Relaxed point defects in InSbS4 (I-4)

Each is one defect in a periodic cell, named by the atoms that it adds and removes. Nearby atoms may have rearranged, and its site needn't be the most stable one. Unless it was free, the lattice is the bulk crystal's, which may come from another functional.

One S vacancy (In10S39Sb10), relaxed in r2SCAN+rVV10:
59
Lattice="0 0 -10.1547 -5.6673 -11.3346 0 -17.002 -5.6673 -10.1547" pbc="T T T"
Sb -17.004 -8.49 -17.77
S -15.712 -12.7 -16.463
S -18.28 -9.966 -16.466
S -15.701 -6.968 -16.532
S -12.64 -4.362 -16.531
In -19.899 -14.204 -15.336
In -14.17 -8.426 -15.216
S -21.354 -15.7 -13.972
S -18.419 -12.693 -14.026
S -12.68 -12.58 -13.99
S -9.95 -4.361 -13.963
S -15.658 -9.954 -13.945
S -12.721 -6.923 -13.877
Sb -14.17 -11.294 -12.702
Sb -8.47 -5.686 -12.7
Sb -14.168 -5.547 -12.633
S -9.83 -7.153 -11.463
S -18.507 -15.426 -11.36
S -15.46 -12.801 -11.438
S -18.57 -9.909 -11.435
S -12.877 -9.823 -11.398
S -7.218 -9.765 -11.405
S -7.197 -4.215 -11.38
S -4.119 -1.44 -11.396
S -15.4 -6.94 -11.156
In -17.005 -11.347 -10.16
In -11.301 -5.645 -10.168
In -11.346 -11.31 -10.139
In -5.752 -11.208 -10.056
In -5.708 -5.718 -10.069
S -18.473 -12.859 -8.864
S -12.807 -12.854 -8.868
S -15.532 -9.776 -8.92
S -9.85 -9.805 -8.864
S -7.156 -7.293 -8.87
S -12.782 -7.195 -8.917
S -9.819 -4.107 -8.911
S -4.188 -4.128 -8.907
S -1.506 -1.517 -8.884
Sb -5.654 -8.91 -7.942
Sb -16.989 -14.186 -7.609
Sb -11.312 -8.471 -7.596
Sb -5.648 -2.829 -7.602
S -4.417 -7.305 -6.651
S -7.011 -10.085 -6.372
S -10.018 -12.689 -6.303
S -12.642 -9.926 -6.306
S -10.035 -6.995 -6.292
S -6.949 -4.319 -6.332
In -8.405 -8.487 -5.161
In -8.472 -2.83 -5.068
In -2.835 -2.844 -5.027
S -4.331 -4.438 -3.85
S -9.922 -9.991 -3.839
S -6.972 -6.955 -3.843
S -1.334 -1.345 -3.736
Sb -8.485 -11.304 -2.538
Sb -2.872 -5.74 -2.542
S -4.193 -7.188 -1.237
